Relaxed structures: In0.625Ga0.375As0.9375P0.0625/Al0.875Ga0.125Sb on GaSb(001)

Each layer is strained to the substrate's lattice, and an alloy is one quasirandom cell.

A superlattice of the two layers (Al21As22Ga12In15P2Sb24), relaxed in r2SCAN:
96
Lattice="8.6394 0 0 0 8.6394 0 0 0 35.7115" pbc="T T T"
Ga 4.348 4.337 0.649
In 8.616 4.337 0.65
Ga 4.391 8.609 0.691
In 8.566 8.613 0.678
As 2.261 4.319 2.009
As 2.256 8.638 2.001
As 6.38 4.409 2.092
P 6.376 8.543 2.089
Ga 6.43 6.527 3.446
In 6.435 2.112 3.492
In 2.194 2.155 3.516
In 2.187 6.484 3.509
As 8.507 6.49 4.847
As 4.437 6.49 4.913
As 4.322 2.155 5.048
As 8.629 2.155 4.975
In 8.585 4.363 6.445
In 4.364 4.365 6.47
In 4.358 8.598 6.482
In 8.592 8.601 6.457
As 2.161 4.43 7.926
As 2.161 8.531 7.928
As 6.47 0.002 8.045
As 6.47 4.317 8.044
In 2.197 2.155 9.341
Ga 2.19 6.487 9.318
Ga 6.456 6.479 9.332
Ga 6.452 2.159 9.356
As -0.001 6.484 10.559
As 8.531 2.15 10.675
As 4.331 6.483 10.705
As 4.439 2.151 10.82
Ga 4.365 4.358 12.086
In 8.601 4.359 12.092
Ga 4.403 8.593 12.119
In 8.557 8.593 12.121
As 2.266 4.324 13.416
As 2.264 8.637 13.409
As 6.377 4.436 13.546
P 6.368 8.519 13.537
In 6.427 2.115 14.891
In 2.205 2.158 14.914
In 2.197 6.484 14.926
Ga 6.419 6.528 14.922
As 8.529 6.495 16.304
As 8.627 2.153 16.375
As 4.411 6.489 16.406
As 4.325 2.158 16.478
Al 8.606 4.335 17.635
Ga 4.349 4.336 17.739
Al 4.337 8.63 17.727
Al 8.616 8.63 17.659
Sb 2.138 4.341 19.197
Sb 2.14 8.622 19.217
Sb 6.495 0.003 19.261
Sb 6.501 4.322 19.26
Al 2.152 2.164 20.752
Al 6.486 2.16 20.8
Al 2.151 6.479 20.782
Al 6.487 6.483 20.801
Sb 0.01 2.163 22.342
Sb 4.309 2.162 22.328
Sb 0.004 6.479 22.349
Sb 4.314 6.479 22.335
Al 0.003 0 23.897
Al 4.318 0 23.889
Al 0.003 4.321 23.896
Al 4.319 4.321 23.89
Sb 2.162 0.001 25.447
Sb 2.16 4.32 25.442
Sb 6.482 4.325 25.445
Sb 6.479 8.634 25.45
Al 2.158 2.163 26.994
Al 6.485 2.164 26.997
Al 2.158 6.476 26.993
Ga 6.483 6.475 26.998
Sb 4.32 2.168 28.532
Sb 4.324 6.471 28.533
Sb 0.004 2.161 28.555
Sb 8.638 6.477 28.553
Al 0.004 0.001 30.11
Al 4.324 0.003 30.069
Al 0.008 4.318 30.115
Ga 4.319 4.317 30.073
Sb 2.189 0.008 31.644
Sb 6.459 0.004 31.633
Sb 6.451 4.314 31.628
Sb 2.196 4.309 31.659
Al 2.218 2.148 33.236
Al 6.436 2.16 33.188
Al 2.214 6.488 33.192
Al 6.436 6.477 33.171
Sb 8.636 6.483 34.614
Sb 8.622 2.149 34.659
Sb 4.335 6.486 34.806
Sb 4.356 2.144 34.853
